Relaxed structures: I4/mcm W2B(001) on Fm-3m PtSn2(111)

3 cells of W2B(001) on 5 of PtSn2(111), with [1-10] along [1-21]; the film is strained by +0.9% and −2.9% in the plane and +1.1% along its normal. The learned potential PET-MAD placed the film on the substrate, for up to three pairs of terminations. DFT then relaxed up to 6 Å on each side of the interface, with the rest of the substrate held and the rest of the film rigid, and the same atoms of each slab alone.

The interface (30 B, 20 Pt, 40 Sn and 60 W atoms), relaxed in r2SCAN+rVV10:
150
Lattice="0 7.9057 0 -11.4108 -3.9528 0 0 0 38.4" pbc="T T F"
Sn -6.847 -1.33 6.524
Sn -9.13 2.623 6.524
Sn -4.565 2.623 6.524
Sn -0.001 2.623 6.524
Sn -2.283 6.576 6.524
Pt -9.128 -0.009 7.627
Pt -4.564 -0.009 7.627
Pt -6.846 3.944 7.627
Pt -2.282 3.944 7.627
Pt 0 7.897 7.627
Sn -9.127 -2.642 8.406
Sn -11.409 1.31 8.406
Sn -6.845 1.31 8.406
Sn -2.28 1.31 8.406
Sn -4.563 5.263 8.406
Sn -9.129 -0.001 10.334
Sn -4.565 -0.001 10.334
Sn -6.847 3.952 10.334
Sn -2.283 3.952 10.334
Sn 0 7.904 10.334
Pt -9.129 -2.635 11.25
Pt -6.846 1.318 11.25
Pt -2.282 1.318 11.25
Pt -4.564 5.27 11.25
Pt 0 5.27 11.25
Sn -6.846 -1.318 12.182
Sn -9.129 2.635 12.182
Sn -4.564 2.635 12.182
Sn 0 2.635 12.182
Sn -2.282 6.588 12.182
Sn -9.129 -2.635 14.045
Sn -6.846 1.318 14.045
Sn -2.282 1.318 14.045
Sn -4.564 5.27 14.045
Sn 0 5.27 14.045
Pt -4.567 2.633 14.803
Pt -11.399 -1.323 14.938
Pt -9.139 2.633 14.946
Pt -6.852 -1.311 14.958
Pt -2.277 6.593 14.96
Sn -6.816 3.994 15.886
Sn -2.304 3.992 15.879
Sn -4.56 -0.163 16.074
Sn -9.076 0.011 16.066
Sn -0.051 0 16.063
Sn -4.535 2.497 17.43
Sn -8.936 2.804 17.71
Sn -0.181 2.782 17.695
Sn -6.827 -1.394 17.93
Sn -2.283 6.49 17.939
Pt -8.581 0.308 19.212
Pt -0.513 0.292 19.205
Pt -4.552 -0.629 19.319
Pt -7.374 4.245 19.423
Pt -1.728 4.21 19.422
Sn -4.556 4.657 19.366
Sn -9.645 -2.237 19.527
Sn -6.344 1.614 19.467
Sn -2.759 1.587 19.473
Sn -10.873 1.693 19.538
W -7.002 -0.752 21.508
W -0.585 2.062 21.549
W -2.109 7.163 21.512
W -4.562 0.969 21.598
W -8.518 2.063 21.554
W -3.213 3.466 21.646
W -9.629 -0.478 21.736
W -10.892 3.473 21.733
W -5.898 3.472 21.652
W -8.408 4.721 21.839
W -0.719 4.718 21.844
W -4.562 6.182 21.842
B -6.52 1.46 22.671
B -2.595 1.459 22.665
B -10.278 -2.458 22.919
B -10.252 1.497 22.911
B -6.463 5.384 22.888
B -2.66 5.386 22.882
W -5.871 -0.488 24
W -3.245 -0.482 23.994
W -8.328 0.859 24
W -0.792 0.858 24.003
W -4.557 2.074 24.027
W -7.053 3.415 24.044
W -2.067 3.413 24.047
W -8.363 -1.813 24.076
W -10.879 -0.492 24.086
W -9.65 3.453 24.085
W -4.557 4.734 24.063
W -0.755 6.096 24.072
B -10.278 -2.489 25.239
B -10.252 1.464 25.247
B -6.45 5.43 25.221
B -2.666 5.429 25.224
B -6.456 1.468 25.28
B -2.664 1.469 25.285
W -7.063 -0.514 26.446
W -2.059 -0.512 26.444
W -4.562 0.824 26.447
W -8.37 2.11 26.448
W -0.749 2.106 26.447
W -4.56 6.064 26.443
W -9.652 -0.501 26.463
W -10.878 3.451 26.465
W -5.852 3.454 26.453
W -3.263 3.451 26.453
W -8.358 4.783 26.453
W -0.762 4.785 26.455
B -10.265 -2.481 27.627
B -10.265 1.473 27.626
B -6.461 1.472 27.627
B -2.658 1.473 27.626
B -6.461 5.426 27.626
B -2.657 5.425 27.627
W -8.362 -1.856 28.853
W -10.855 -0.504 28.866
W -5.874 -0.504 28.867
W -3.248 -0.504 28.866
W -8.363 0.849 28.853
W -0.756 0.849 28.853
W -4.559 2.097 28.853
W -9.677 3.448 28.867
W -7.051 3.449 28.866
W -2.07 3.448 28.867
W -4.559 4.802 28.853
W -0.755 6.05 28.853
B -10.265 -2.483 30.037
B -10.264 1.471 30.038
B -6.461 1.47 30.037
B -2.656 1.471 30.038
B -6.46 5.423 30.038
B -2.657 5.423 30.037
W -4.558 0.843 31.231
W -8.361 2.098 31.232
W -0.754 2.098 31.232
W -8.361 4.796 31.231
W -0.754 4.796 31.231
W -4.557 6.051 31.232
W -9.676 -0.503 31.254
W -7.048 -0.502 31.254
W -2.069 -0.503 31.254
W -5.873 3.45 31.254
W -10.851 3.451 31.254
W -3.244 3.451 31.254
B -10.262 -2.481 31.991
B -10.266 1.473 31.989
B -6.459 1.472 31.991
B -2.659 1.473 31.989
B -6.462 5.426 31.989
B -2.655 5.425 31.991

The strained slab of I4/mcm W2B(001) alone (30 B and 60 W atoms), relaxed in r2SCAN+rVV10:
90
Lattice="0 7.9057 0 -11.4108 -3.9528 0 0 0 24" pbc="T T F"
W -9.656 -0.599 6.864
W -2.049 -0.598 6.864
W -7.073 -0.348 6.864
W -4.656 0.878 6.859
W -8.269 2.13 6.859
W -0.662 2.13 6.859
W -5.852 3.354 6.864
W -10.876 3.606 6.864
W -3.269 3.605 6.864
W -8.46 4.83 6.859
W -0.853 4.83 6.859
W -4.466 6.082 6.859
B -10.266 1.504 7.748
B -2.659 1.504 7.748
B -6.463 5.456 7.748
B -10.267 -2.449 8.123
B -6.463 1.503 8.123
B -2.659 5.456 8.122
W -8.317 -1.821 9.188
W -5.869 -0.513 9.186
W -10.86 -0.433 9.186
W -3.253 -0.433 9.186
W -8.413 0.875 9.188
W -0.805 0.875 9.188
W -4.513 2.132 9.188
W -9.673 3.44 9.186
W -2.065 3.44 9.186
W -7.057 3.52 9.186
W -4.609 4.828 9.188
W -0.71 6.085 9.188
B -10.266 -2.449 10.315
B -6.463 1.504 10.315
B -2.659 5.456 10.315
B -10.267 1.504 10.477
B -2.659 1.504 10.477
B -6.463 5.457 10.477
W -9.661 -0.493 11.597
W -7.068 -0.452 11.597
W -2.054 -0.493 11.597
W -4.58 0.86 11.595
W -8.345 2.148 11.594
W -0.738 2.148 11.594
W -10.872 3.501 11.597
W -5.857 3.46 11.597
W -3.265 3.501 11.597
W -8.384 4.813 11.595
W -0.776 4.813 11.595
W -4.542 6.101 11.594
B -10.266 -2.449 12.773
B -10.267 1.504 12.772
B -6.463 1.504 12.773
B -2.659 1.504 12.772
B -6.463 5.457 12.772
B -2.659 5.457 12.773
W -8.364 -1.824 13.999
W -10.856 -0.473 14.012
W -5.875 -0.473 14.013
W -3.249 -0.473 14.012
W -8.365 0.88 13.999
W -0.757 0.88 13.999
W -4.56 2.129 13.999
W -9.679 3.48 14.013
W -7.053 3.48 14.012
W -2.071 3.48 14.013
W -4.561 4.833 13.999
W -0.756 6.082 13.999
B -10.266 -2.451 15.183
B -10.265 1.502 15.184
B -6.463 1.502 15.183
B -2.658 1.502 15.184
B -6.461 5.455 15.184
B -2.659 5.455 15.183
W -9.678 -0.471 16.4
W -7.049 -0.47 16.4
W -2.071 -0.471 16.4
W -4.559 0.875 16.377
W -8.363 2.13 16.378
W -0.755 2.13 16.378
W -10.853 3.483 16.4
W -5.874 3.482 16.4
W -3.246 3.483 16.4
W -8.363 4.828 16.377
W -0.755 4.828 16.377
W -4.559 6.082 16.378
B -10.264 -2.449 17.136
B -10.267 1.505 17.135
B -6.46 1.504 17.136
B -2.66 1.505 17.135
B -6.464 5.458 17.135
B -2.657 5.456 17.136

The interface (30 B, 20 Pt, 40 Sn and 60 W atoms), relaxed in r2SCAN+rVV10:
150
Lattice="0 7.9057 0 -11.4108 -3.9528 0 0 0 40.32" pbc="T T F"
Sn -6.847 -1.33 7.334
Sn -9.13 2.623 7.334
Sn -4.565 2.623 7.334
Sn -0.001 2.623 7.334
Sn -2.283 6.576 7.334
Pt -9.128 -0.009 8.437
Pt -4.564 -0.009 8.437
Pt -6.846 3.944 8.437
Pt -2.282 3.944 8.437
Pt 0 7.897 8.437
Sn -9.127 -2.642 9.216
Sn -11.409 1.31 9.216
Sn -6.845 1.31 9.216
Sn -2.28 1.31 9.216
Sn -4.563 5.263 9.216
Sn -9.129 -0.001 11.143
Sn -4.565 -0.001 11.143
Sn -6.847 3.952 11.143
Sn -2.283 3.952 11.143
Sn 0 7.904 11.143
Pt -9.129 -2.635 12.06
Pt -6.846 1.318 12.06
Pt -2.282 1.318 12.06
Pt -4.564 5.27 12.06
Pt 0 5.27 12.06
Sn -6.846 -1.318 12.991
Sn -9.129 2.635 12.991
Sn -4.564 2.635 12.991
Sn 0 2.635 12.991
Sn -2.282 6.588 12.991
Sn -9.129 -2.635 14.855
Sn -6.846 1.318 14.855
Sn -2.282 1.318 14.855
Sn -4.564 5.27 14.855
Sn 0 5.27 14.855
Pt -6.875 -1.29 15.74
Pt -4.569 2.632 15.742
Pt -2.249 6.557 15.72
Pt -11.364 -1.324 15.838
Pt -9.143 2.644 15.768
Sn -4.529 -0.025 16.597
Sn -6.845 3.958 16.637
Sn -2.259 3.854 16.744
Sn -0.042 0 16.784
Sn -9.142 0.086 16.918
Sn -6.613 -1.111 18.524
Sn -2.608 6.384 18.494
Sn -4.633 2.352 18.582
Sn -9.322 2.91 18.654
Sn -11.321 -1.354 18.756
Pt -6.884 4.109 19.267
Pt -2.385 3.611 19.534
Pt -9.334 0.364 19.8
Sn -2.165 0.848 20.265
Sn -0.381 5.474 20.323
Pt -10.938 -3.543 20.442
Sn -8.649 -2.153 20.417
Pt -4.837 -0.149 20.443
Sn -6.997 1.623 20.371
Sn -4.636 4.931 20.402
B -2.553 2.848 21.66
B -6.263 -1.068 21.939
B -10.157 2.847 21.983
W -6.837 4.784 22.648
W -8.291 -0.53 22.727
W -1.902 4.663 22.728
W -0.795 7.325 22.711
W -9.516 -3.151 22.843
W -10.66 0.828 22.788
W -5.776 0.931 22.833
W -3.175 0.98 22.82
W -0.673 2.129 22.818
W -8.218 2.175 22.834
W -4.245 6.29 22.776
W -4.337 3.502 22.891
B -6.308 -1.134 23.805
B -10.145 -1.17 23.883
B -10.206 2.823 23.874
B -6.323 2.866 23.951
B -2.496 2.817 24.121
B -2.505 6.781 24.076
W -8.202 -1.761 25.13
W -9.518 0.841 25.149
W -5.73 4.837 25.111
W -10.734 -3.134 25.165
W -4.449 -0.502 25.181
W -6.925 0.815 25.181
W -1.903 0.84 25.18
W -4.445 2.169 25.194
W -8.245 3.462 25.15
W -0.571 3.457 25.158
W -3.118 4.804 25.168
W -0.602 6.129 25.162
B -6.335 2.833 26.347
B -2.508 2.821 26.343
B -2.517 6.772 26.343
B -6.33 -1.15 26.429
B -10.103 -1.143 26.369
B -10.113 2.808 26.408
W -9.513 -3.12 27.575
W -8.222 -0.501 27.574
W -10.733 0.842 27.572
W -5.709 0.833 27.575
W -3.126 0.842 27.572
W -8.216 2.178 27.573
W -0.609 2.178 27.573
W -4.418 3.452 27.574
W -6.929 4.795 27.572
W -1.906 4.785 27.575
W -4.412 6.13 27.573
W -0.615 7.405 27.574
B -6.317 -1.141 28.707
B -10.121 2.812 28.707
B -2.514 2.812 28.707
B -10.121 -1.14 28.775
B -6.317 2.813 28.775
B -2.514 6.766 28.775
W -10.709 -3.133 29.984
W -8.206 -1.76 29.976
W -4.428 -0.52 29.975
W -6.905 0.82 29.984
W -9.534 0.853 29.985
W -1.927 0.853 29.985
W -4.402 2.193 29.976
W -8.231 3.433 29.975
W -0.624 3.433 29.975
W -5.731 4.806 29.985
W -3.102 4.772 29.984
W -0.599 6.146 29.976
B -10.119 -1.143 31.109
B -6.316 2.81 31.109
B -2.512 6.763 31.109
B -6.319 -1.141 31.227
B -10.122 2.812 31.227
B -2.515 2.812 31.227
W -9.566 -3.124 32.345
W -8.267 -0.561 32.347
W -10.677 0.842 32.344
W -5.762 0.829 32.345
W -3.07 0.842 32.344
W -8.171 2.235 32.344
W -0.564 2.235 32.344
W -4.463 3.392 32.347
W -6.873 4.795 32.344
W -1.959 4.782 32.345
W -4.368 6.187 32.344
W -0.66 7.345 32.347
B -6.321 -1.141 33.117
B -10.125 2.812 33.117
B -2.518 2.812 33.117

The strained slab of I4/mcm W2B(001) alone (30 B and 60 W atoms), relaxed in r2SCAN+rVV10:
90
Lattice="0 7.9057 0 -11.4108 -3.9528 0 0 0 25.6" pbc="T T F"
B -6.359 -1.139 7.266
B -10.162 2.813 7.266
B -2.555 2.813 7.266
W -9.578 -3.1 8.036
W -8.335 -0.546 8.02
W -10.747 0.821 8.036
W -3.14 0.821 8.036
W -5.774 0.853 8.036
W -8.186 2.22 8.02
W -0.578 2.22 8.02
W -4.532 3.407 8.02
W -6.943 4.774 8.036
W -1.971 4.806 8.036
W -4.382 6.173 8.02
W -0.728 7.359 8.02
B -6.359 -1.139 9.133
B -10.162 2.814 9.133
B -2.555 2.813 9.133
B -10.162 -1.139 9.278
B -6.359 2.814 9.278
B -2.555 6.766 9.278
W -10.755 -3.143 10.384
W -8.243 -1.768 10.39
W -4.475 -0.51 10.39
W -6.952 0.81 10.384
W -9.569 0.864 10.383
W -1.962 0.864 10.383
W -4.439 2.185 10.39
W -8.278 3.443 10.39
W -0.671 3.443 10.39
W -5.765 4.817 10.383
W -3.148 4.763 10.384
W -0.636 6.137 10.39
B -10.162 -1.139 11.57
B -6.358 2.814 11.57
B -2.555 6.767 11.57
B -6.359 -1.139 11.665
B -10.162 2.813 11.665
B -2.555 2.813 11.665
W -9.554 -3.121 12.802
W -8.263 -0.502 12.8
W -10.774 0.842 12.799
W -5.75 0.832 12.802
W -3.167 0.842 12.799
W -8.257 2.177 12.799
W -0.65 2.177 12.799
W -4.459 3.451 12.8
W -6.97 4.794 12.799
W -1.946 4.785 12.802
W -4.453 6.13 12.799
W -0.655 7.404 12.8
B -6.358 -1.142 13.934
B -10.162 2.811 13.934
B -2.554 2.811 13.934
B -10.162 -1.141 14.001
B -6.358 2.812 14.001
B -2.554 6.765 14.001
W -10.75 -3.134 15.21
W -8.247 -1.76 15.202
W -4.469 -0.521 15.201
W -6.946 0.819 15.21
W -9.575 0.852 15.211
W -1.968 0.852 15.211
W -4.443 2.193 15.202
W -8.272 3.432 15.201
W -0.665 3.432 15.201
W -5.771 4.805 15.211
W -3.143 4.772 15.21
W -0.64 6.146 15.202
B -10.16 -1.144 16.335
B -6.357 2.809 16.335
B -2.553 6.762 16.335
B -6.359 -1.142 16.453
B -10.163 2.811 16.453
B -2.556 2.811 16.453
W -9.607 -3.124 17.571
W -8.308 -0.561 17.574
W -10.718 0.842 17.57
W -5.803 0.829 17.571
W -3.11 0.842 17.57
W -8.212 2.234 17.57
W -0.605 2.234 17.57
W -4.504 3.391 17.574
W -6.914 4.794 17.57
W -2 4.781 17.571
W -4.409 6.187 17.57
W -0.701 7.344 17.574
B -6.362 -1.141 18.344
B -10.166 2.812 18.344
B -2.558 2.812 18.344

The interface (30 B, 20 Pt, 40 Sn and 60 W atoms), relaxed in r2SCAN+rVV10:
150
Lattice="0 7.9057 0 -11.4108 -3.9528 0 0 0 38.4" pbc="T T F"
Sn -6.847 -1.33 6.679
Sn -9.13 2.623 6.679
Sn -4.565 2.623 6.679
Sn -0.001 2.623 6.679
Sn -2.283 6.576 6.679
Pt -9.128 -0.009 7.782
Pt -4.564 -0.009 7.782
Pt -6.846 3.944 7.782
Pt -2.282 3.944 7.782
Pt 0 7.897 7.782
Sn -9.127 -2.642 8.561
Sn -11.409 1.31 8.561
Sn -6.845 1.31 8.561
Sn -2.28 1.31 8.561
Sn -4.563 5.263 8.561
Sn -9.129 -0.001 10.488
Sn -4.565 -0.001 10.488
Sn -6.847 3.952 10.488
Sn -2.283 3.952 10.488
Sn 0 7.904 10.488
Pt -9.129 -2.635 11.405
Pt -6.846 1.318 11.405
Pt -2.282 1.318 11.405
Pt -4.564 5.27 11.405
Pt 0 5.27 11.405
Sn -6.846 -1.318 12.336
Sn -9.129 2.635 12.336
Sn -4.564 2.635 12.336
Sn 0 2.635 12.336
Sn -2.282 6.588 12.336
Sn -9.129 -2.635 14.2
Sn -6.846 1.318 14.2
Sn -2.282 1.318 14.2
Sn -4.564 5.27 14.2
Sn 0 5.27 14.2
Pt -11.406 -1.32 15.128
Pt -9.127 2.621 15.078
Pt -4.559 2.622 15.084
Pt -2.28 6.584 15.146
Pt -6.846 -1.295 15.186
Sn -6.838 3.955 15.936
Sn -11.403 3.948 16.027
Sn -2.264 3.941 16.047
Sn -9.127 -0.019 16.148
Sn -4.558 -0.017 16.153
Sn -9.16 2.548 17.863
Sn -4.519 2.559 17.87
Sn -11.341 -1.306 17.965
Sn -2.351 6.594 17.967
Sn -6.841 -1.198 18.052
Pt -6.843 3.981 18.558
Pt -0.027 7.889 18.712
Pt -2.238 3.943 18.75
Pt -9.108 -0.003 19.195
Pt -4.57 0.011 19.197
Sn -9.07 -2.798 19.609
Sn -4.612 5.117 19.606
Sn -2.18 1.284 19.818
Sn -6.838 1.59 19.771
Sn -0.071 5.264 19.812
B -8.722 -0.895 21.254
B -4.979 -0.893 21.265
B -1.129 3.115 21.438
B -8.769 3.12 21.53
B -4.927 3.12 21.532
B -1.156 7.07 21.452
W -10.62 -0.241 22.233
W -3.075 -0.237 22.235
W -8.183 1.097 22.194
W -5.518 1.096 22.199
W -0.536 1.131 22.249
W -1.75 5.08 22.24
W -9.345 -2.812 22.31
W -6.853 -1.476 22.333
W -10.657 2.497 22.296
W -3.041 2.497 22.295
W -6.848 3.737 22.253
W -4.352 5.095 22.306
B -8.736 3.082 23.443
B -4.96 3.084 23.445
B -1.116 3.109 23.443
B -1.172 7.058 23.445
B -8.757 -0.838 23.524
B -4.943 -0.838 23.508
W -9.347 1.139 24.644
W -4.352 1.136 24.643
W -1.736 1.127 24.643
W -6.852 2.468 24.638
W -0.551 5.075 24.642
W -10.664 -1.482 24.662
W -6.846 -0.212 24.656
W -10.649 3.733 24.662
W -3.048 3.731 24.662
W -8.152 5.063 24.678
W -5.549 5.067 24.676
W -3.045 6.419 24.66
B -8.755 -0.847 25.849
B -4.944 -0.848 25.875
B -8.749 3.096 25.904
B -4.951 3.094 25.884
B -1.145 3.101 25.899
B -1.145 7.054 25.872
W -9.364 -2.826 27.062
W -6.846 -1.491 27.062
W -10.656 -0.216 27.063
W -3.049 -0.216 27.063
W -8.143 1.117 27.065
W -5.56 1.127 27.062
W -0.536 1.117 27.065
W -10.65 2.462 27.062
W -3.043 2.462 27.062
W -6.852 3.737 27.063
W -4.34 5.07 27.065
W -1.756 5.08 27.062
B -4.948 -0.856 28.183
B -8.751 3.097 28.183
B -1.144 3.097 28.183
B -8.752 -0.857 28.282
B -4.948 3.096 28.282
B -1.145 7.049 28.282
W -10.689 -1.474 29.466
W -6.814 -0.236 29.464
W -9.338 1.149 29.473
W -4.363 1.091 29.476
W -1.73 1.149 29.473
W -6.885 2.479 29.466
W -10.618 3.717 29.464
W -3.011 3.717 29.464
W -8.167 5.044 29.476
W -0.56 5.044 29.476
W -5.534 5.102 29.473
W -3.081 6.431 29.466
B -8.753 -0.858 30.581
B -4.949 3.095 30.581
B -1.145 7.047 30.581
B -4.951 -0.858 30.888
B -8.755 3.095 30.888
B -1.147 3.095 30.888
W -9.325 -2.724 31.806
W -6.936 -1.459 31.799
W -10.563 -0.26 31.807
W -2.956 -0.26 31.807
W -8.185 1.008 31.807
W -0.578 1.008 31.807
W -5.521 1.229 31.806
W -10.74 2.494 31.799
W -3.133 2.494 31.799
W -6.76 3.692 31.807
W -4.382 4.961 31.807
W -1.718 5.182 31.806

The strained slab of I4/mcm W2B(001) alone (30 B and 60 W atoms), relaxed in r2SCAN+rVV10:
90
Lattice="0 7.9057 0 -11.4108 -3.9528 0 0 0 24" pbc="T T F"
B -8.754 -0.832 6.84
B -4.952 -0.832 6.841
B -8.755 3.121 6.841
B -4.951 3.121 6.84
B -1.148 3.121 6.841
B -1.147 7.074 6.84
W -9.343 -2.811 7.603
W -6.857 -1.461 7.611
W -10.653 -0.203 7.61
W -3.046 -0.203 7.61
W -8.167 1.147 7.602
W -5.539 1.142 7.603
W -0.56 1.147 7.601
W -10.66 2.491 7.611
W -3.053 2.491 7.611
W -6.849 3.75 7.61
W -4.363 5.1 7.601
W -1.736 5.095 7.603
B -8.755 -0.832 8.809
B -4.951 -0.832 8.795
B -8.755 3.121 8.796
B -4.951 3.121 8.809
B -1.147 3.121 8.795
B -1.148 7.074 8.809
W -8.178 -2.813 9.976
W -10.659 -1.45 9.988
W -6.851 -0.213 9.987
W -9.331 1.149 9.976
W -4.374 1.14 9.976
W -1.724 1.149 9.976
W -6.855 2.503 9.988
W -10.655 3.739 9.987
W -3.047 3.739 9.987
W -5.527 5.102 9.976
W -0.57 5.093 9.976
W -3.051 6.456 9.988
B -8.755 -0.832 11.209
B -4.951 -0.832 11.24
B -8.754 3.121 11.24
B -4.951 3.121 11.209
B -1.147 3.121 11.24
B -1.147 7.074 11.209
W -9.366 -2.804 12.393
W -6.849 -1.468 12.393
W -10.659 -0.194 12.394
W -3.051 -0.194 12.394
W -8.146 1.139 12.396
W -5.563 1.149 12.393
W -0.539 1.14 12.396
W -10.653 2.484 12.393
W -3.046 2.485 12.393
W -6.855 3.759 12.394
W -4.343 5.092 12.396
W -1.759 5.102 12.393
B -4.95 -0.834 13.514
B -8.754 3.119 13.514
B -1.147 3.119 13.514
B -8.755 -0.835 13.613
B -4.951 3.118 13.613
B -1.147 7.071 13.613
W -10.691 -1.452 14.797
W -6.817 -0.214 14.795
W -4.366 1.113 14.807
W -9.34 1.171 14.804
W -1.733 1.171 14.804
W -6.888 2.501 14.797
W -10.621 3.739 14.795
W -3.014 3.739 14.795
W -8.17 5.066 14.807
W -5.537 5.124 14.804
W -0.563 5.066 14.807
W -3.084 6.454 14.797
B -8.755 -0.836 15.912
B -4.952 3.117 15.912
B -1.148 7.07 15.912
B -4.954 -0.836 16.219
B -8.758 3.117 16.219
B -1.15 3.117 16.219
W -9.328 -2.701 17.137
W -6.939 -1.437 17.129
W -10.566 -0.238 17.138
W -2.959 -0.238 17.138
W -8.188 1.03 17.137
W -0.581 1.03 17.137
W -5.524 1.252 17.137
W -10.743 2.516 17.129
W -3.136 2.516 17.129
W -6.763 3.715 17.138
W -4.384 4.983 17.137
W -1.721 5.204 17.137
